Relaxed structures: amorphous Si45Y34Ta21 oxide

A learned potential made each cell by melting and quenching, and set its density. DFT then relaxed only the atoms.

A cell of the glass (O54Si12Ta6Y10), relaxed in r2SCAN:
82
Lattice="10.4918 0 0 0 10.4918 0 0 0 10.4918" pbc="T T T"
Y 2.507 9.515 0.071
Si 0.899 1.892 0.258
Y 3.71 3.88 0.251
O 0.584 0.293 0.408
O 10.038 6.518 0.391
Ta 6.659 8.746 0.463
O 8.572 9.017 0.517
O 2.442 2.111 0.569
O 2.148 5.438 0.732
O 10.252 2.748 1.025
O 6.733 7.082 1.21
Si 8.675 2.353 1.276
O 1.139 8.466 1.54
Ta 0.888 6.388 1.612
O 8.73 0.855 1.946
O 7.777 3.491 1.911
Ta 9.889 9.783 1.867
O 6.038 9.721 1.98
O 3.354 10 2.061
O 4.731 3.986 2.353
Y 6.66 5.303 2.438
O 0.079 5.145 2.783
Si 4.758 10.092 2.856
O 9.546 8.446 3.113
O 0.502 0.147 3.263
O 2.142 6.802 3.359
O 4.96 1.089 3.459
Ta 4.191 2.804 3.729
Y 2.031 9.114 3.708
O 2.392 2.743 3.846
O 8.216 5.435 3.881
Si 9.638 4.698 4.023
O 4.477 8.984 4.041
O 6.586 7.427 4.119
O 9.806 3.185 4.434
Y 0.728 1.659 4.844
O 4.361 6.447 4.797
Si 2.755 6.474 4.819
Y 8.553 7.561 4.901
Si 5.275 7.817 4.935
O 2.566 0.136 5.274
O 4.824 3.462 5.29
O 10.16 5.65 5.325
O 2.294 7.816 5.628
O 2.193 5.222 5.686
O 8.188 9.654 5.829
O 5.425 8.343 6.443
Si 0.77 5.359 6.462
O 0.236 9.122 6.479
Si 3.14 0.547 6.722
O 9.822 1.15 6.698
O 7.489 3.991 6.758
Si 9.422 10.064 6.835
O 2.141 1.88 6.919
O 8.13 6.808 6.939
O 4.67 0.958 6.969
O 0.6 3.905 7.214
Y 5.356 3.185 7.364
Si 7.518 5.434 7.53
O 0.63 6.534 7.543
Ta 1.72 8.259 7.541
Y 6.603 9.82 7.518
O 5.897 5.596 7.847
O 2.702 9.95 7.892
O 7.05 1.671 7.973
Y 8.973 2.87 7.999
Si 1.754 2.997 8.027
O 3.273 7.215 8.144
O 8.809 9.608 8.26
O 3.093 3.698 8.512
O 8.526 5.105 8.773
Ta 4.943 6.967 8.994
O 0.708 2.37 9.138
Y 9.258 7.408 9.069
O 6.739 7.944 9.071
O 0.944 8.457 9.211
Si 6.656 1.605 9.584
O 5.466 2.674 9.745
O 6.342 0.05 9.82
O 8.115 2.111 10.189
O 4.581 8.474 10.248
O 4.804 5.705 10.258

A cell of the glass (O52Si13Ta5Y9), relaxed in r2SCAN:
79
Lattice="10.3614 0 0 0 10.3614 0 0 0 10.3614" pbc="T T T"
O 1.155 3.655 0.209
O 9.04 5.711 0.248
Si 4.784 6.989 0.842
Si 9.146 7.256 0.796
O 5.985 2.897 0.915
Ta 9.802 3.996 0.972
O 0.431 7.545 0.982
O 5.503 8.381 1.083
O 4.437 0.684 1.282
O 5.769 5.788 1.391
O 9.776 0.024 1.459
O 3.208 6.896 1.583
Y 7.277 9.548 1.692
O 1.835 0.916 1.82
O 8.022 3.952 1.934
Si 6.933 2.735 2.244
O 0.387 5.26 2.25
O 8.308 7.344 2.172
Si 0.291 0.975 2.407
Si 3.346 0.889 2.477
O 10.247 2.589 2.465
Ta 1.558 6.785 2.451
O 7.357 1.264 2.552
O 3.681 2.369 3.1
Y 7.055 5.819 3.27
O 6.101 3.539 3.41
O 0.987 8.234 3.503
O 3.433 10.116 3.574
O 6.54 8.85 3.749
O 0.314 0.407 3.956
O 1.984 5.714 4.086
Si 4.724 3.007 4.153
Y 0.313 4.073 4.381
O 4.288 6.997 4.38
O 8.747 5.028 4.493
Si 0.187 9.246 4.509
O 8.971 8.919 4.622
O 4.147 4.398 4.695
Y 4.632 9.051 4.894
Si 3.405 5.809 5.003
Si 7.47 8.475 5.022
O 5.254 1.886 5.219
O 7.233 6.864 5.258
O 1.71 2.904 5.502
O 0.786 8.971 5.989
O 6.755 4.059 6.274
O 6.757 9.185 6.284
Ta 8.294 5.519 6.472
O 2.999 6.019 6.527
O 9.586 4.129 6.716
Si 2.522 2.575 6.831
O 9.379 7.124 6.754
Ta 5.918 2.606 6.962
O 3.856 8.963 6.982
O 2.574 0.943 7.08
O 4.012 3.117 7.075
Si 10.293 8.359 7.26
O 7.521 1.508 7.398
O 9.521 9.664 7.93
Si 3.475 10.245 7.921
Y 9.533 2.372 7.979
O 1.557 3.154 8.062
O 7.476 5.662 8.137
Y 3.04 7.285 8.213
O 4.94 0.609 8.262
Y 7.321 9.782 8.289
O 0.9 7.828 8.431
O 5.854 3.06 8.873
O 2.732 9.585 9.192
O 0.629 1.345 9.463
Si 1.759 2.515 9.574
O 4.513 6.595 9.649
O 3.292 2.177 9.833
O 8.86 3.279 9.846
Y 6.796 4.757 9.989
Y 0.529 9.566 9.966
O 6.694 0.409 10.149
Ta 5.167 1.561 10.11
O 8.601 8.445 10.197

A cell of the glass (O54Si12Ta6Y10), relaxed in r2SCAN:
82
Lattice="10.4918 0 0 0 10.4918 0 0 0 10.4918" pbc="T T T"
Si 9.411 0.411 0.031
O 10.426 9.621 0.021
O 5.734 8.611 0.07
Si 10.436 8.029 0.411
Ta 3.984 8.258 0.449
O 8.912 7.483 0.511
Si 4.436 3.037 1.039
Y 8.004 5.525 0.984
O 3.564 6.523 1.18
O 4.213 1.516 1.337
Ta 0.916 3.679 1.306
O 9.606 4.16 1.33
Y 7.326 9.035 1.395
O 1.151 1.883 1.473
O 3.171 4.007 1.464
O 9.174 0.75 1.625
O 5.816 3.619 1.835
O 0.759 7.837 1.791
Y 2.575 0.284 1.946
O 3.91 9.012 2.289
O 6.798 6.911 2.36
O 9.015 9.009 2.904
Si 9.598 0.036 3.038
O 1.144 4.598 3.122
O 6.497 10.259 3.136
Y 3.123 5.793 3.268
O 0.65 10.128 3.381
Si 5.848 3.506 3.468
O 9.751 6.332 3.52
Ta 0.239 8.029 3.696
O 4.263 3.399 3.886
Si 6.36 6.538 3.875
O 6.423 4.901 4.031
Si 10.26 4.87 4.011
O 3.535 0.798 4.118
O 6.691 2.308 4.118
O 9.132 3.751 4.112
O 8.775 0.807 4.211
O 4.839 7.016 4.247
O 1.914 7.456 4.183
Si 7.139 0.724 4.274
Y 4.734 9.414 4.427
Si 3.581 2.224 4.853
O 7.294 7.223 4.988
O 2.116 2.727 5.334
O 9.823 8.245 5.43
O 0.177 4.947 5.623
O 2.937 5.247 5.583
O 6.551 0.174 5.664
O 4.547 2.273 6.156
Y 8.744 3.395 6.186
Ta 8.533 7.347 6.475
O 4.147 9.031 6.499
Ta 1.757 4.168 6.568
O 7.76 5.418 6.923
Y 3.704 6.969 6.884
O 8.917 1.307 7.283
O 0.135 3.127 7.423
O 1.724 8.186 7.429
O 7.659 8.553 7.48
O 9.884 6.782 7.722
O 1.154 0.681 7.772
O 6.706 3.246 7.755
O 5.101 5.193 7.801
Y 7.096 0.111 7.868
O 2.966 3.406 7.93
O 1.836 5.723 7.914
Si 10.374 1.599 8.024
Ta 4.776 2.757 7.994
Si 6.692 4.919 8.085
Y 2.851 9.937 8.142
Si 0.893 7.052 8.193
O 4.946 0.971 8.431
O 3.726 7.383 9.147
O 10.011 1.618 9.637
O 7.17 5.253 9.559
Y 3.217 5.247 9.82
O 0.854 7.255 9.803
O 4.687 3.409 9.943
O 7.957 10.421 9.997
O 1.311 4.329 10.15
O 2.874 9.717 10.383

A cell of the glass (O51Si12Ta6Y8), relaxed in r2SCAN:
77
Lattice="10.2577 0 0 0 10.2577 0 0 0 10.2577" pbc="T T T"
O 6.101 1.539 0.146
Ta 2.068 1.942 0.629
Si 6.106 0.038 0.718
O 0.208 8.782 0.718
O 9.218 1.611 1.011
O 2.677 5.635 1.08
O 7.385 7.192 1.23
O 7.523 9.839 1.406
O 3.684 2.578 1.567
O 0.96 3.119 1.673
Y 0.673 5.344 1.754
Ta 8.874 8.542 1.776
O 4.903 10.179 1.837
O 2.135 0.583 2.019
O 8.83 4.272 2.206
O 5.935 4.828 2.374
O 9.396 6.771 2.511
Ta 9.295 2.561 2.647
Ta 7.416 5.877 2.87
Ta 3.72 0.716 3.069
Y 4.094 4.007 3.404
O 9.357 9.316 3.371
O 7.776 1.892 3.475
O 5.192 1.931 3.692
O 2.287 5.29 3.699
O 6.783 7.274 3.816
O 2.707 2.142 4.176
O 0.11 2.496 4.208
O 3.467 9.551 4.25
Si 6.561 1.458 4.495
O 7.937 5.032 4.634
O 6.497 10.166 4.779
O 1.831 7.612 5.019
Si 1.368 1.994 5.105
O 0.172 5.481 5.061
Si 1.718 5.919 5.06
Y 10.147 8.948 5.328
O 4.71 4.108 5.525
O 4.493 7.409 5.48
Si 3.264 8.448 5.458
O 1.153 0.457 5.597
Si 8.96 5.626 5.738
O 6.667 2.375 5.836
Y 6.716 8.311 5.751
O 8.725 7.207 5.891
O 1.544 2.731 6.543
Si 5.295 2.925 6.539
O 2.359 5.503 6.464
O 4.323 1.694 6.834
O 8.586 9.538 6.762
O 3.045 9.114 6.88
Y 4.532 5.766 7.027
O 9.074 4.902 7.236
Y 2.559 0.836 7.564
O 6.099 7.252 7.724
O 5.511 3.821 7.9
Y 1.525 4.189 8.166
Si 9.034 9.435 8.294
O 0.407 9.049 8.363
O 3.243 5.424 8.83
O 8.827 0.64 8.931
Si 8.77 4.806 8.878
O 8.41 3.234 9.218
O 8.292 8.319 9.185
O 3.059 2.65 9.337
O 0.605 2.306 9.381
O 7.483 5.609 9.371
O 10.215 5.142 9.589
Ta 6.577 7.4 9.564
Si 9.293 1.964 9.677
O 2.074 0.148 9.774
O 2.375 7.769 9.797
Si 1.297 8.969 9.767
O 5.83 9.166 9.846
Y 5.119 3.33 10.021
Si 3.288 6.436 10.104
O 4.889 6.665 10.233

A cell of the glass (O54Si12Ta6Y10), relaxed in r2SCAN:
82
Lattice="10.4918 0 0 0 10.4918 0 0 0 10.4918" pbc="T T T"
O 6.304 8.426 0.258
O 0.126 7.209 0.391
O 2.616 8.276 0.39
Si 3.293 2.059 0.68
Si 5.063 4.326 0.697
Si 1.08 8.511 0.721
O 4.227 0.745 0.946
Y 10.321 1.802 0.984
Ta 10.041 5.316 1.007
O 3.786 5.303 1.152
O 6.07 3.779 1.763
O 9.326 3.753 1.763
O 6.417 0.088 1.865
O 1.281 5.074 1.928
O 3.002 2.987 2.006
O 8.496 8.997 2.104
Si 2.784 4.595 2.265
O 9.048 6.247 2.342
O 1.183 0.899 2.41
O 0.933 8.667 2.378
O 8.887 1.117 2.457
Si 7.87 10.403 2.601
Y 7.579 4.684 3.186
O 5.859 6.209 3.337
Si 1.291 10.056 3.281
Y 4.664 0.161 3.444
O 3.406 4.986 3.704
Y 9.527 7.893 3.727
O 2.743 9.878 3.965
O 7.489 10.364 4.231
Si 4.865 5.473 4.321
O 0.006 9.966 4.284
O 5.238 1.785 4.519
O 7.835 2.781 4.515
O 5.798 4.236 4.9
Y 9.785 1.49 4.968
O 8.633 5.945 4.978
Si 6.362 2.71 5.192
O 1.15 2.752 5.195
O 5.338 9.528 5.507
O 7.743 8.254 5.579
Si 6.942 9.656 5.623
O 4.417 6.251 5.704
O 10.352 7.725 5.885
Si 1.568 3.593 6.482
Ta 8.657 6.819 6.596
O 6.372 2.338 6.791
O 3.108 4.201 6.828
O 9.011 2.335 6.937
O 0.474 4.714 6.895
O 10.263 10.402 6.93
O 7.451 10.483 6.929
Si 4.161 5.535 7.143
Si 0.108 8.826 7.1
Y 3.757 9.154 7.129
O 3.27 0.718 7.603
O 8.767 5.132 7.633
O 1.633 8.87 7.65
O 1.197 2.644 7.808
O 5.392 4.677 7.787
O 7.062 6.842 7.839
Y 4.491 2.461 7.946
O 3.759 6.759 8.116
O 9.483 8.083 8.095
Ta 9.917 3.576 8.171
Ta 7.789 1.374 8.252
Y 1.252 0.526 8.592
Ta 7.17 5.231 8.876
O 7.724 3.365 8.955
O 5.975 1.336 9.127
O 9.587 1.68 9.229
O 4.652 9.391 9.158
O 7.727 10.339 9.689
O 10.448 4.216 9.89
O 5.722 5.435 10.198
O 8.357 5.929 10.221
Y 4.363 7.337 10.185
O 4.268 3.14 10.275
Y 8.63 8.305 10.302
O 1.952 1.77 10.357
O 0.293 9.732 10.442
Ta 5.848 10.258 10.378

A cell of the glass (O52Si13Ta5Y9), relaxed in r2SCAN:
79
Lattice="10.3614 0 0 0 10.3614 0 0 0 10.3614" pbc="T T T"
O 4.695 4.699 0.143
O 3.118 9.434 0.169
Si 8.951 4.915 0.456
O 2.583 2.318 0.599
O 7.343 5.033 0.689
O 0.195 10.323 0.706
Si 2.802 8.014 0.925
Si 6.654 9.093 1.014
Ta 3.851 0.929 1.144
O 8.082 9.797 1.356
O 5.617 10.279 1.395
O 4.164 7.338 1.522
O 9.829 7.852 1.723
Si 9.664 9.479 1.717
O 4.946 2.336 1.905
Y 7.131 1.687 2.042
O 9.529 5.029 2.077
O 6.582 7.841 2.053
O 9.345 2.45 2.266
Y 3.924 4.286 2.373
O 1.961 8.099 2.377
O 1.965 5.335 2.518
O 2.996 0.319 2.615
Ta 0.634 6.638 2.707
Si 5.213 7.361 2.793
Si 9.038 3.74 3.179
O 5.277 5.818 3.316
O 9.829 9.983 3.28
O 7.432 3.702 3.42
O 7.387 0.642 4.046
O 4.872 8.42 3.996
O 0.374 7.072 4.442
Y 2.81 9.316 4.383
Si 8.871 0.136 4.499
O 4.316 3.379 4.581
O 9.793 4.081 4.605
O 4.151 0.688 5.075
Y 6.217 4.718 5.114
O 9.735 1.193 5.389
Si 3.744 2.193 5.524
O 8.458 9.252 5.467
O 8.177 5.879 5.589
Y 6.135 9.661 5.668
O 2.104 2.322 5.811
Si 9.137 4.622 6.056
O 3.087 7.876 6.236
O 1.378 9.95 6.212
Y 9.501 7.536 6.296
O 4.94 5.829 6.373
Ta 0.787 1.275 6.715
O 8.132 3.556 6.726
O 4.335 2.409 7.1
O 10.212 5.321 7.096
Si 3.803 6.68 7.067
O 6.78 8.235 7.231
O 4.548 10.087 7.47
O 6.639 1.237 7.568
O 2.757 5.665 7.847
O 0.696 7.691 7.923
Si 5.052 1.149 7.989
O 9.691 1.718 8.091
Y 2.552 9.209 8.166
O 1.755 1.029 8.398
O 4.4 7.594 8.367
Ta 7.904 2.407 8.579
Si 6.043 7.754 8.567
Ta 0.981 5.979 8.812
O 6.467 3.709 8.889
O 6.466 6.259 9.002
Y 3.397 3.491 9.08
O 1.353 4.134 9.319
O 4.565 1.498 9.479
O 6.419 8.706 9.834
Si 6.189 4.953 9.891
O 9.148 3.559 9.954
O 9.771 6.029 9.981
O 7.623 1.538 10.145
O 2.015 7.038 10.229
Y 0.425 1.94 10.251
